Relaxed structures from a DFT study of these cases:
- (cyclopentadienyl)trimethoxohafnium adsorbed on hydroxylated monoclinic ZrO2(-111), with 4.5 bridging OH per nm²
- the reaction O-H* + HfCp(OMe)3 → O-Hf(OMe)3* + CpH (HfCp(OMe)3 = (cyclopentadienyl)trimethoxohafnium) on hydroxylated monoclinic ZrO2(-111), with 4.5 bridging OH per nm²
- the reaction O-H* + HfCp(OMe)3 → O-Hf(C5H5)(OMe)2* + MeOH (HfCp(OMe)3 = (cyclopentadienyl)trimethoxohafnium) on hydroxylated monoclinic ZrO2(-111), with 4.5 bridging OH per nm²
- the reaction HfCp(OMe)3 → Hf(C5H5)(OMe)2* + OMe* (with one of the surface's OH pulled off it and onto the Hf; HfCp(OMe)3 = (cyclopentadienyl)trimethoxohafnium) on hydroxylated monoclinic ZrO2(-111), with 4.5 bridging OH per nm²

They can include metastable forms and reference structures, such as a clean host or a free molecule. Learned potentials proposed many of the starting structures, and made any amorphous part.

A slab (C8H26HfO81Zr36), relaxed in r2SCAN+rVV10 with the first 45 atoms held:
152
Lattice="11.9703 0 0 -4.9808 11.1149 0 0 0 32.5" pbc="T T F"
H 0.136 2.003 6.001
H 6.455 5.707 6.001
H 0.808 9.414 6
H 7.439 2.71 6.131
H 1.79 6.416 6.131
H -3.862 10.115 6.135
O -0.314 2.757 6.399
O 6.005 6.461 6.4
O 0.357 10.167 6.4
O 7.946 3.331 6.665
O 2.297 7.037 6.664
O -3.355 10.739 6.665
O 10.665 0.424 7.316
O 5.014 4.129 7.315
O -0.636 7.834 7.316
O 4.15 0.677 7.63
O 8.146 0.699 7.563
Zr 9.684 2.355 7.648
O -1.501 4.382 7.631
O 2.496 4.404 7.561
Zr 4.033 6.059 7.648
O -3.154 8.109 7.562
O 4.819 8.087 7.63
Zr -1.617 9.764 7.648
Zr 3.741 2.632 8.046
Zr -1.91 6.337 8.046
Zr 4.411 10.042 8.046
Zr 6.226 0.108 8.101
Zr 0.575 3.813 8.1
Zr 6.894 7.518 8.101
O 1.75 2.014 8.175
O 8.07 5.719 8.178
O 2.42 9.424 8.178
Zr 0.501 0.4 8.405
Zr 6.821 4.106 8.405
Zr 1.17 7.811 8.405
O 5.89 2.14 8.743
O 0.24 5.845 8.743
O 6.559 9.55 8.743
O -0.659 2.231 9.026
O 5.661 5.936 9.027
O 0.01 9.641 9.027
O 8.57 3.07 9.241
O 2.919 6.775 9.241
O -2.731 10.48 9.24
O 3.785 3 9.987
O -1.852 6.723 9.997
O 4.468 10.414 9.982
O 6.672 0.193 10.304
O 1.031 3.888 10.335
O 7.363 7.599 10.32
O 0.254 0.312 10.543
O 6.565 4.025 10.544
O 0.91 7.727 10.545
Zr 5.556 2.031 10.838
Zr 6.239 9.432 10.839
Zr -0.11 5.751 10.887
O -1.404 4.168 11.033
O 4.919 7.881 11.029
O 4.242 0.464 11.06
Zr -0.278 2.33 11.163
Zr 6.042 6.048 11.159
Zr 0.402 9.744 11.162
Zr 8.618 3.549 11.254
Zr 2.965 7.265 11.256
Zr -2.678 10.946 11.28
O 9.738 1.73 11.385
O 4.082 5.434 11.4
O -1.555 9.142 11.434
Zr 8.425 0.163 11.564
Zr 2.768 3.871 11.585
Zr -2.837 7.555 11.613
O 1.786 1.833 11.93
O 8.113 5.584 11.896
O 2.456 9.292 11.865
O 7.289 1.984 12.092
O 1.651 5.711 12.117
O -4.004 9.392 12.118
O 4.544 2.918 12.422
O 5.249 10.363 12.414
O -1.093 6.613 12.491
O -0.233 2.78 13.192
O 6.083 6.494 13.174
O 0.439 10.202 13.186
O 8.96 3.59 13.373
O 3.313 7.368 13.395
O -2.359 10.996 13.537
O 8.11 0.048 13.657
O 2.418 3.757 13.68
O -3.127 7.496 13.746
Zr 7.812 5.464 14.006
Zr 2.184 9.196 14.037
Zr 1.509 1.774 14.064
Zr 7.788 2.072 14.324
O 6.59 3.889 14.316
Zr 2.085 5.79 14.327
O 0.91 7.591 14.341
Zr -3.605 9.437 14.346
Zr 4.578 3.294 14.352
Zr 5.235 10.65 14.361
O 0.29 0.146 14.571
Zr -1.065 6.962 14.558
O 6.396 8.851 14.616
O 5.823 1.536 14.759
O 9.836 1.499 14.82
Zr -1.362 3.531 14.753
O 0.154 5.178 14.793
O 4.176 5.229 14.769
Zr 4.943 7.247 14.757
Zr -0.537 11.066 14.79
O -2.361 5.386 15.004
O 3.316 1.794 15.075
O 3.984 9.175 15.135
O -1.493 9.046 15.227
O 1.218 10.125 15.648
O 6.74 6.345 15.748
O 0.345 2.61 15.785
O 8.642 3.117 16.042
O 3.012 6.826 16.027
H 7.309 7.028 16.132
H 0.066 1.818 16.259
H 8.161 3.874 16.396
H 2.562 7.577 16.428
O -3.616 9.035 16.461
H 0.996 9.67 16.519
O -1.27 6.995 16.818
H 7.512 9.144 16.903
O -1.221 10.96 16.89
H -0.474 5.115 17.109
H 5.073 1.407 17.252
Hf -1.645 8.966 17.417
H -2.189 5.289 17.554
C -1.214 5.785 17.555
C 4.205 0.921 17.708
H 3.407 1.66 17.815
O 0.381 9.011 17.753
H 1.252 7.185 18.219
H 2.33 8.599 18.244
C 1.311 8.254 18.466
H -0.916 5.97 18.587
H 4.511 0.556 18.689
H 7.393 9.233 18.912
H 8.633 6.879 19.219
C -3.549 9.091 19.21
C -2.903 7.853 19.386
H 2.154 0.066 19.454
C -2.632 10.121 19.512
H 1.169 8.36 19.55
C -1.591 8.118 19.848
C -1.428 9.513 19.93
H -0.843 7.384 20.099
H -0.521 10.022 20.217

A slab (C8H26HfO81Zr36), relaxed in r2SCAN+rVV10 with the first 45 atoms held:
152
Lattice="11.9703 0 0 -4.9808 11.1149 0 0 0 32.5" pbc="T T F"
H 0.136 2.003 6.001
H 6.455 5.707 6.001
H 0.808 9.414 6
H 7.439 2.71 6.131
H 1.79 6.416 6.131
H -3.862 10.115 6.135
O -0.314 2.757 6.399
O 6.005 6.461 6.4
O 0.357 10.167 6.4
O 7.946 3.331 6.665
O 2.297 7.037 6.664
O -3.355 10.739 6.665
O 10.665 0.424 7.316
O 5.014 4.129 7.315
O -0.636 7.834 7.316
O 4.15 0.677 7.63
O 8.146 0.699 7.563
Zr 9.684 2.355 7.648
O -1.501 4.382 7.631
O 2.496 4.404 7.561
Zr 4.033 6.059 7.648
O -3.154 8.109 7.562
O 4.819 8.087 7.63
Zr -1.617 9.764 7.648
Zr 3.741 2.632 8.046
Zr -1.91 6.337 8.046
Zr 4.411 10.042 8.046
Zr 6.226 0.108 8.101
Zr 0.575 3.813 8.1
Zr 6.894 7.518 8.101
O 1.75 2.014 8.175
O 8.07 5.719 8.178
O 2.42 9.424 8.178
Zr 0.501 0.4 8.405
Zr 6.821 4.106 8.405
Zr 1.17 7.811 8.405
O 5.89 2.14 8.743
O 0.24 5.845 8.743
O 6.559 9.55 8.743
O -0.659 2.231 9.026
O 5.661 5.936 9.027
O 0.01 9.641 9.027
O 8.57 3.07 9.241
O 2.919 6.775 9.241
O -2.731 10.48 9.24
O 3.802 3.023 9.975
O -1.858 6.701 9.989
O 4.468 10.429 9.997
O 6.694 0.192 10.319
O 1.021 3.904 10.309
O 7.352 7.595 10.331
O 0.238 0.316 10.543
O 6.57 4.019 10.545
O 0.913 7.729 10.543
Zr 5.569 2.025 10.838
Zr -0.092 5.738 10.841
Zr 6.208 9.456 10.884
O 4.249 0.467 11.001
O 4.914 7.873 11.014
O -1.403 4.166 11.068
Zr -0.272 2.33 11.165
Zr 6.042 6.038 11.169
Zr 0.394 9.754 11.161
Zr -2.678 10.967 11.244
Zr 8.622 3.537 11.28
Zr 2.97 7.269 11.255
O 9.748 1.731 11.439
O 4.091 5.439 11.412
O -1.563 9.132 11.4
Zr 8.454 0.146 11.615
Zr 2.774 3.872 11.559
Zr -2.88 7.572 11.577
O 1.793 1.881 11.846
O 8.111 5.547 11.914
O 2.452 9.292 11.895
O 7.302 1.991 12.109
O 1.647 5.705 12.099
O -3.993 9.41 12.102
O 4.527 2.899 12.407
O -1.105 6.606 12.437
O 5.212 10.296 12.495
O -0.221 2.755 13.204
O 6.096 6.534 13.188
O 0.429 10.218 13.172
O 3.328 7.354 13.386
O -2.309 11.075 13.373
O 8.987 3.615 13.543
O 8.137 0.079 13.727
O 2.441 3.758 13.662
O -3.217 7.467 13.673
Zr 1.544 1.754 13.993
Zr 7.832 5.485 14.042
Zr 2.172 9.207 14.028
O 0.239 0.173 14.21
Zr 7.665 2.062 14.349
Zr 4.556 3.264 14.344
O 6.56 3.89 14.257
Zr 2.145 5.806 14.303
O 0.939 7.6 14.298
Zr -3.563 9.505 14.291
Zr -1.07 7.013 14.366
Zr 5.263 10.679 14.549
O 5.742 1.47 14.669
Zr -1.203 3.679 14.773
O 0.186 5.224 14.793
O 4.181 5.23 14.773
Zr 4.967 7.251 14.766
O -1.489 8.941 14.797
O 6.501 8.888 14.824
Zr -0.691 10.963 14.77
O 3.307 1.776 15.13
O -2.342 5.521 15.131
O 3.985 9.131 15.097
O 9.646 1.563 15.194
O 0.487 2.536 15.682
O 1.052 10.066 15.699
O 6.694 6.286 15.771
O 3.009 6.826 16.037
O -2.687 10.578 16.002
H 1.645 10.668 16.215
H 7.211 6.923 16.275
H 1.841 0.232 16.368
H 2.564 7.588 16.424
O 7.684 2.569 16.485
H 0.888 2.948 16.451
H 5.981 3.716 16.678
O 10.245 3.477 16.808
O 5.678 11.006 16.808
H 9.737 4.244 17.088
H 5.832 2.009 17.233
C 6.493 2.881 17.178
O 7.874 0.097 17.272
Hf 9.394 1.498 17.318
H 5.822 9.011 17.349
H 7.354 9.898 17.293
H 2.069 9.361 17.632
C 6.296 9.977 17.559
H 3.79 9.478 18.019
C 2.842 10.024 18.032
H 6.713 3.215 18.194
H 6.22 10.163 18.63
H 2.574 10.232 19.074
H -0.859 3.576 19.158
C 10.435 2.766 19.372
H 8.454 3.775 19.417
H -0.177 1.019 19.45
C 10.79 1.416 19.505
C 9.03 2.864 19.483
C 9.606 0.674 19.75
C 8.522 1.57 19.742
H 7.482 1.309 19.868
H 4.569 10.728 19.926

A slab (C8H26HfO81Zr36), relaxed in r2SCAN+rVV10 with the first 45 atoms held:
152
Lattice="11.9703 0 0 -4.9808 11.1149 0 0 0 32.5" pbc="T T F"
H 0.136 2.003 6.001
H 6.455 5.707 6.001
H 0.808 9.414 6
H 7.439 2.71 6.131
H 1.79 6.416 6.131
H -3.862 10.115 6.135
O -0.314 2.757 6.399
O 6.005 6.461 6.4
O 0.357 10.167 6.4
O 7.946 3.331 6.665
O 2.297 7.037 6.664
O -3.355 10.739 6.665
O 10.665 0.424 7.316
O 5.014 4.129 7.315
O -0.636 7.834 7.316
O 4.15 0.677 7.63
O 8.146 0.699 7.563
Zr 9.684 2.355 7.648
O -1.501 4.382 7.631
O 2.496 4.404 7.561
Zr 4.033 6.059 7.648
O -3.154 8.109 7.562
O 4.819 8.087 7.63
Zr -1.617 9.764 7.648
Zr 3.741 2.632 8.046
Zr -1.91 6.337 8.046
Zr 4.411 10.042 8.046
Zr 6.226 0.108 8.101
Zr 0.575 3.813 8.1
Zr 6.894 7.518 8.101
O 1.75 2.014 8.175
O 8.07 5.719 8.178
O 2.42 9.424 8.178
Zr 0.501 0.4 8.405
Zr 6.821 4.106 8.405
Zr 1.17 7.811 8.405
O 5.89 2.14 8.743
O 0.24 5.845 8.743
O 6.559 9.55 8.743
O -0.659 2.231 9.026
O 5.661 5.936 9.027
O 0.01 9.641 9.027
O 8.57 3.07 9.241
O 2.919 6.775 9.241
O -2.731 10.48 9.24
O 3.786 3 9.987
O -1.853 6.724 9.997
O 4.468 10.414 9.981
O 6.672 0.193 10.304
O 1.031 3.888 10.335
O 7.363 7.599 10.32
O 0.254 0.312 10.544
O 6.565 4.025 10.545
O 0.909 7.728 10.545
Zr 5.556 2.031 10.838
Zr 6.239 9.432 10.839
Zr -0.11 5.75 10.886
O -1.404 4.168 11.032
O 4.919 7.881 11.028
O 4.241 0.464 11.058
Zr -0.278 2.33 11.163
Zr 6.042 6.049 11.16
Zr 0.402 9.744 11.162
Zr 8.618 3.549 11.254
Zr 2.965 7.265 11.256
Zr -2.678 10.946 11.28
O 9.738 1.73 11.386
O 4.083 5.434 11.401
O -1.555 9.142 11.436
Zr 8.425 0.164 11.564
Zr 2.768 3.871 11.584
Zr -2.838 7.555 11.612
O 1.786 1.834 11.93
O 8.112 5.584 11.898
O 2.457 9.292 11.863
O 7.288 1.984 12.093
O 1.651 5.711 12.114
O -4.004 9.393 12.118
O 4.544 2.918 12.422
O 5.249 10.361 12.414
O -1.096 6.611 12.488
O -0.233 2.78 13.191
O 6.084 6.498 13.176
O 0.442 10.207 13.185
O 8.959 3.59 13.374
O 3.314 7.367 13.394
O -2.357 10.997 13.539
O 8.111 0.048 13.657
O 2.42 3.759 13.679
O -3.126 7.497 13.749
Zr 7.812 5.464 14.008
Zr 2.186 9.196 14.033
Zr 1.51 1.775 14.064
Zr 7.787 2.071 14.326
O 6.589 3.89 14.316
Zr 2.084 5.791 14.325
O 0.909 7.593 14.331
Zr -3.603 9.44 14.348
Zr 4.577 3.295 14.352
Zr 5.236 10.65 14.361
O 0.289 0.149 14.562
Zr -1.065 6.961 14.552
O 6.4 8.852 14.625
O 5.822 1.537 14.763
O 9.835 1.499 14.82
Zr -1.364 3.53 14.752
O 0.153 5.179 14.782
O 4.175 5.232 14.774
Zr 4.943 7.247 14.758
Zr -0.533 11.068 14.794
O -2.362 5.384 15.007
O 3.316 1.794 15.076
O 3.985 9.173 15.133
O -1.487 9.046 15.228
O 1.225 10.124 15.645
O 0.347 2.616 15.783
O 6.738 6.344 15.751
O 8.642 3.117 16.043
O 2.996 6.827 16.029
H 7.301 7.025 16.144
H 0.079 1.83 16.272
H 8.163 3.875 16.398
H 2.538 7.574 16.427
O -3.599 9.092 16.47
H 0.999 9.656 16.508
O -1.256 6.987 16.806
H 7.534 9.214 16.92
O -1.19 10.959 16.913
H -0.333 5.166 17.101
H 4.531 1.744 17.219
Hf -1.627 8.951 17.414
H -2.05 5.232 17.569
C -1.108 5.791 17.553
O 0.4 8.994 17.74
C 4.373 0.816 17.77
H 5.335 0.455 18.148
H 2.38 8.74 18.212
H 1.375 7.289 18.414
C 1.385 8.383 18.515
H 3.711 1.031 18.612
H -0.811 6.007 18.58
H 7.387 8.902 18.914
C -3.545 8.901 19.21
H 8.888 6.733 19.305
C -2.759 7.755 19.429
H -3.069 11.067 19.363
C -2.751 10.04 19.463
H 1.269 8.629 19.579
C -1.485 8.184 19.864
C -1.48 9.592 19.888
H -0.656 7.547 20.126
H -0.637 10.217 20.143

A slab (C8H26HfO81Zr36), relaxed in r2SCAN+rVV10 with the first 45 atoms held:
152
Lattice="11.9703 0 0 -4.9808 11.1149 0 0 0 32.5" pbc="T T F"
H 0.136 2.003 6.001
H 6.455 5.707 6.001
H 0.808 9.414 6
H 7.439 2.71 6.131
H 1.79 6.416 6.131
H -3.862 10.115 6.135
O -0.314 2.757 6.399
O 6.005 6.461 6.4
O 0.357 10.167 6.4
O 7.946 3.331 6.665
O 2.297 7.037 6.664
O -3.355 10.739 6.665
O 10.665 0.424 7.316
O 5.014 4.129 7.315
O -0.636 7.834 7.316
O 4.15 0.677 7.63
O 8.146 0.699 7.563
Zr 9.684 2.355 7.648
O -1.501 4.382 7.631
O 2.496 4.404 7.561
Zr 4.033 6.059 7.648
O -3.154 8.109 7.562
O 4.819 8.087 7.63
Zr -1.617 9.764 7.648
Zr 3.741 2.632 8.046
Zr -1.91 6.337 8.046
Zr 4.411 10.042 8.046
Zr 6.226 0.108 8.101
Zr 0.575 3.813 8.1
Zr 6.894 7.518 8.101
O 1.75 2.014 8.175
O 8.07 5.719 8.178
O 2.42 9.424 8.178
Zr 0.501 0.4 8.405
Zr 6.821 4.106 8.405
Zr 1.17 7.811 8.405
O 5.89 2.14 8.743
O 0.24 5.845 8.743
O 6.559 9.55 8.743
O -0.659 2.231 9.026
O 5.661 5.936 9.027
O 0.01 9.641 9.027
O 8.57 3.07 9.241
O 2.919 6.775 9.241
O -2.731 10.48 9.24
O 3.798 3.018 9.997
O -1.849 6.725 9.975
O 4.461 10.403 9.99
O 6.683 0.184 10.331
O 1.044 3.897 10.319
O 7.34 7.608 10.309
O 0.244 0.318 10.542
O 6.558 4.02 10.544
O 0.92 7.724 10.545
Zr -0.08 5.728 10.836
Zr 6.228 9.443 10.843
Zr 5.539 2.046 10.885
O 4.244 0.465 11.016
O -1.4 4.172 11.006
O 4.917 7.871 11.073
Zr -0.276 2.343 11.161
Zr 8.622 3.554 11.246
Zr 6.047 6.034 11.165
Zr 0.392 9.744 11.167
Zr 2.97 7.242 11.282
Zr -2.68 10.973 11.255
O 9.738 1.721 11.396
O 4.094 5.437 11.436
O -1.56 9.144 11.411
Zr 8.422 0.161 11.579
Zr 2.803 3.852 11.616
Zr -2.877 7.577 11.558
O 8.112 5.585 11.847
O 1.784 1.88 11.896
O 2.459 9.25 11.918
O 7.308 1.998 12.104
O 1.648 5.699 12.113
O -4.004 9.409 12.1
O -1.115 6.614 12.402
O 5.218 10.314 12.439
O 4.544 2.896 12.494
O -0.242 2.798 13.172
O 6.093 6.451 13.206
O 0.452 10.242 13.184
O 8.989 3.66 13.374
O -2.322 11.052 13.387
O 3.321 7.319 13.543
O 8.083 0.051 13.674
O 2.485 3.785 13.725
O -3.21 7.458 13.658
Zr 1.497 1.795 14.028
Zr 7.86 5.453 13.994
Zr 2.184 9.201 14.047
O 6.563 3.87 14.222
O 0.274 0.182 14.31
Zr 7.737 2.085 14.301
Zr -1.099 6.96 14.338
O 0.913 7.595 14.326
Zr -3.501 9.504 14.309
Zr 2.012 5.764 14.354
Zr 5.255 10.711 14.37
Zr 4.59 3.268 14.549
O 0.086 5.166 14.658
O 5.811 1.469 14.78
O 9.816 1.524 14.787
Zr -1.365 3.547 14.771
Zr 5.113 7.377 14.774
O -1.47 8.921 14.788
O 6.513 8.919 14.798
Zr -0.682 10.97 14.757
O 3.305 1.73 15.092
O -2.348 5.48 15.132
O 3.988 9.211 15.12
O 3.988 5.275 15.194
O 0.379 2.653 15.704
O 6.805 6.237 15.685
O 1.015 10.002 15.776
O 8.635 3.162 15.997
O -2.625 10.531 16.04
H 0.982 3.241 16.224
H 0.737 9.237 16.292
H 1.914 0.181 16.424
H 8.183 3.932 16.36
H 7.213 6.661 16.443
O 2.008 6.226 16.52
H 0.164 7.139 16.704
O 5.05 3.624 16.803
O 4.58 7.174 16.812
H 6.023 1.819 17.038
H 4.113 7.956 17.121
O 2.277 3.752 17.248
C 0.811 6.42 17.231
Hf 3.759 5.193 17.324
H 0.26 5.482 17.35
H 1.498 1.877 17.572
C 5.822 2.735 17.596
H 3.243 2.002 17.849
H 6.781 3.188 17.861
C 2.289 2.531 17.953
H 1.007 6.841 18.221
H 5.303 2.469 18.52
H 2.083 2.686 19.019
H 5.417 7.29 19.191
C 4.755 6.464 19.393
H 2.752 7.43 19.42
H 6.148 4.742 19.489
C 5.138 5.121 19.526
C 3.347 6.531 19.489
C 2.864 5.225 19.738
C 3.969 4.354 19.757
H 3.936 3.293 19.933
H 1.829 4.938 19.851

A slab (C8H26HfO81Zr36), relaxed in r2SCAN+rVV10 with the first 45 atoms held:
152
Lattice="11.9703 0 0 -4.9808 11.1149 0 0 0 32.5" pbc="T T F"
H 0.136 2.003 6.001
H 6.455 5.707 6.001
H 0.808 9.414 6
H 7.439 2.71 6.131
H 1.79 6.416 6.131
H -3.862 10.115 6.135
O -0.314 2.757 6.399
O 6.005 6.461 6.4
O 0.357 10.167 6.4
O 7.946 3.331 6.665
O 2.297 7.037 6.664
O -3.355 10.739 6.665
O 10.665 0.424 7.316
O 5.014 4.129 7.315
O -0.636 7.834 7.316
O 4.15 0.677 7.63
O 8.146 0.699 7.563
Zr 9.684 2.355 7.648
O -1.501 4.382 7.631
O 2.496 4.404 7.561
Zr 4.033 6.059 7.648
O -3.154 8.109 7.562
O 4.819 8.087 7.63
Zr -1.617 9.764 7.648
Zr 3.741 2.632 8.046
Zr -1.91 6.337 8.046
Zr 4.411 10.042 8.046
Zr 6.226 0.108 8.101
Zr 0.575 3.813 8.1
Zr 6.894 7.518 8.101
O 1.75 2.014 8.175
O 8.07 5.719 8.178
O 2.42 9.424 8.178
Zr 0.501 0.4 8.405
Zr 6.821 4.106 8.405
Zr 1.17 7.811 8.405
O 5.89 2.14 8.743
O 0.24 5.845 8.743
O 6.559 9.55 8.743
O -0.659 2.231 9.026
O 5.661 5.936 9.027
O 0.01 9.641 9.027
O 8.57 3.07 9.241
O 2.919 6.775 9.241
O -2.731 10.48 9.24
O 3.785 3.003 9.986
O -1.851 6.723 10
O 4.469 10.416 9.98
O 6.671 0.193 10.302
O 1.031 3.89 10.337
O 7.365 7.599 10.32
O 0.253 0.312 10.545
O 6.565 4.026 10.545
O 0.909 7.728 10.544
Zr 5.555 2.031 10.837
Zr 6.24 9.432 10.839
Zr -0.111 5.752 10.889
O -1.404 4.168 11.032
O 4.919 7.88 11.021
O 4.241 0.464 11.055
Zr -0.279 2.33 11.165
Zr 6.043 6.049 11.159
Zr 0.403 9.744 11.162
Zr 8.618 3.55 11.254
Zr 2.966 7.268 11.254
Zr -2.677 10.946 11.279
O 9.739 1.729 11.387
O 4.082 5.435 11.404
O -1.553 9.141 11.437
Zr 8.424 0.163 11.561
Zr 2.767 3.872 11.584
Zr -2.835 7.553 11.616
O 1.785 1.834 11.929
O 8.115 5.586 11.896
O 2.456 9.293 11.86
O 7.287 1.984 12.089
O 1.65 5.716 12.117
O -4 9.389 12.115
O 4.539 2.915 12.42
O 5.238 10.35 12.413
O -1.09 6.607 12.501
O -0.239 2.782 13.197
O 6.088 6.501 13.174
O 0.446 10.212 13.184
O 8.955 3.591 13.369
O 3.321 7.377 13.391
O -2.341 10.995 13.538
O 8.108 0.052 13.655
O 2.417 3.767 13.68
O -3.124 7.496 13.753
Zr 7.818 5.463 14.004
Zr 2.19 9.204 14.034
Zr 1.506 1.763 14.062
Zr 7.781 2.076 14.314
Zr 4.573 3.299 14.348
O 6.585 3.895 14.307
Zr 2.093 5.804 14.316
O 0.91 7.601 14.325
Zr -3.604 9.44 14.339
Zr 5.236 10.658 14.359
O 0.28 0.149 14.481
Zr -1.058 6.967 14.572
O 6.398 8.856 14.626
O 5.817 1.542 14.756
O 9.831 1.51 14.803
Zr -1.367 3.508 14.765
O 4.176 5.235 14.773
Zr 4.95 7.255 14.757
Zr -0.535 11.07 14.789
O 0.183 5.2 14.872
O -2.342 5.371 14.985
O 3.307 1.806 15.085
O 3.986 9.179 15.134
O -1.491 9.052 15.232
O 1.221 10.123 15.649
O 6.749 6.346 15.748
O 0.385 2.617 15.776
O 8.627 3.117 16.036
O 3.015 6.836 16.024
H 7.309 7.036 16.132
H 0.891 3.307 16.218
H 8.144 3.871 16.392
H 2.569 7.589 16.425
O -3.622 9.095 16.459
H 0.997 9.66 16.512
O -1.348 7.006 16.828
H 7.506 9.226 16.896
O -1.187 10.974 16.895
H -0.671 5.087 17.133
H 5.098 1.435 17.217
Hf -1.662 8.996 17.421
H -2.371 5.364 17.573
C -1.371 5.805 17.574
C 4.269 0.922 17.712
O 0.365 8.979 17.744
H 3.466 1.642 17.887
H 1.188 7.12 18.162
H 2.294 8.508 18.263
C 1.263 8.178 18.45
H -1.059 5.976 18.604
H 4.639 0.537 18.663
H 7.394 9.405 18.907
H 8.521 6.992 19.223
C -3.559 9.213 19.21
C -2.97 7.946 19.388
H 2.236 0.15 19.452
H 1.099 8.248 19.533
C -2.596 10.198 19.514
C -1.648 8.151 19.852
C -1.421 9.537 19.933
H -0.936 7.383 20.108
H -0.493 10.005 20.22

A slab (C8H26HfO81Zr36), relaxed in r2SCAN+rVV10 with the first 45 atoms held:
152
Lattice="11.9703 0 0 -4.9808 11.1149 0 0 0 32.5" pbc="T T F"
H 0.136 2.003 6.001
H 6.455 5.707 6.001
H 0.808 9.414 6
H 7.439 2.71 6.131
H 1.79 6.416 6.131
H -3.862 10.115 6.135
O -0.314 2.757 6.399
O 6.005 6.461 6.4
O 0.357 10.167 6.4
O 7.946 3.331 6.665
O 2.297 7.037 6.664
O -3.355 10.739 6.665
O 10.665 0.424 7.316
O 5.014 4.129 7.315
O -0.636 7.834 7.316
O 4.15 0.677 7.63
O 8.146 0.699 7.563
Zr 9.684 2.355 7.648
O -1.501 4.382 7.631
O 2.496 4.404 7.561
Zr 4.033 6.059 7.648
O -3.154 8.109 7.562
O 4.819 8.087 7.63
Zr -1.617 9.764 7.648
Zr 3.741 2.632 8.046
Zr -1.91 6.337 8.046
Zr 4.411 10.042 8.046
Zr 6.226 0.108 8.101
Zr 0.575 3.813 8.1
Zr 6.894 7.518 8.101
O 1.75 2.014 8.175
O 8.07 5.719 8.178
O 2.42 9.424 8.178
Zr 0.501 0.4 8.405
Zr 6.821 4.106 8.405
Zr 1.17 7.811 8.405
O 5.89 2.14 8.743
O 0.24 5.845 8.743
O 6.559 9.55 8.743
O -0.659 2.231 9.026
O 5.661 5.936 9.027
O 0.01 9.641 9.027
O 8.57 3.07 9.241
O 2.919 6.775 9.241
O -2.731 10.48 9.24
O 3.788 3.004 9.988
O -1.854 6.727 9.995
O 4.469 10.416 9.982
O 6.674 0.194 10.304
O 1.031 3.886 10.333
O 7.363 7.599 10.319
O 0.255 0.313 10.544
O 6.566 4.026 10.545
O 0.909 7.728 10.545
Zr 5.556 2.031 10.84
Zr 6.24 9.432 10.839
Zr -0.11 5.75 10.884
O -1.406 4.168 11.029
O 4.919 7.88 11.027
O 4.24 0.466 11.051
Zr -0.278 2.33 11.161
Zr 6.043 6.05 11.161
Zr 0.403 9.745 11.16
Zr 8.618 3.55 11.255
Zr 2.965 7.262 11.255
Zr -2.677 10.946 11.28
O 9.737 1.73 11.387
O 4.087 5.433 11.404
O -1.553 9.143 11.439
Zr 8.425 0.164 11.564
Zr 2.769 3.871 11.584
Zr -2.838 7.557 11.612
O 1.788 1.836 11.928
O 8.11 5.587 11.902
O 2.462 9.29 11.859
O 7.288 1.984 12.096
O 1.651 5.709 12.106
O -4.004 9.393 12.119
O 4.546 2.916 12.428
O 5.25 10.359 12.416
O -1.105 6.604 12.481
O -0.231 2.781 13.189
O 6.085 6.509 13.181
O 0.452 10.228 13.174
O 8.961 3.591 13.373
O 3.318 7.361 13.395
O -2.355 10.999 13.536
O 8.112 0.048 13.659
O 2.426 3.763 13.682
O -3.12 7.504 13.755
Zr 7.814 5.467 14.012
Zr 2.194 9.191 14.023
Zr 1.512 1.778 14.058
Zr 7.789 2.072 14.326
O 6.59 3.893 14.309
Zr 2.078 5.794 14.328
O 0.899 7.597 14.291
Zr 4.579 3.303 14.358
Zr -3.597 9.446 14.358
Zr 5.241 10.65 14.362
Zr -1.067 6.966 14.544
O 0.292 0.154 14.562
O 6.41 8.856 14.64
O 5.83 1.543 14.789
O 9.838 1.499 14.82
Zr -1.364 3.533 14.751
O 0.148 5.181 14.769
O 4.176 5.24 14.797
Zr 4.945 7.248 14.76
Zr -0.527 11.071 14.787
O -2.363 5.383 15.01
O 3.319 1.792 15.069
O 3.991 9.169 15.124
O -1.467 9.061 15.227
O 1.219 10.102 15.633
O 0.35 2.617 15.783
O 6.737 6.343 15.754
O 8.646 3.119 16.043
O 2.926 6.825 16.037
H 7.301 7.021 16.152
H 0.069 1.826 16.257
H 8.176 3.881 16.4
H 0.968 9.534 16.422
H 2.407 7.518 16.464
O -3.57 9.121 16.483
O -1.262 7.007 16.777
H 7.568 9.243 16.941
O -1.166 10.976 16.922
H -0.248 5.228 17.036
H 4.931 1.548 17.363
Hf -1.583 8.963 17.415
H 3.179 1.71 17.598
C -0.983 5.851 17.551
C 4.028 1.03 17.702
H -1.898 5.269 17.705
O 0.468 8.827 17.698
H 2.427 9.151 18.233
H -0.565 6.129 18.519
C 1.411 9.383 18.576
H 1.331 10.477 18.633
H 4.163 0.776 18.754
H 7.461 8.813 18.928
C -3.472 8.867 19.221
H -2.908 6.722 19.338
H -3.093 11.055 19.348
C -2.631 7.759 19.45
C -2.733 10.043 19.458
H 1.301 8.976 19.588
C -1.379 8.251 19.877
C -1.439 9.657 19.88
H -0.512 7.658 20.124
H -0.632 10.318 20.153
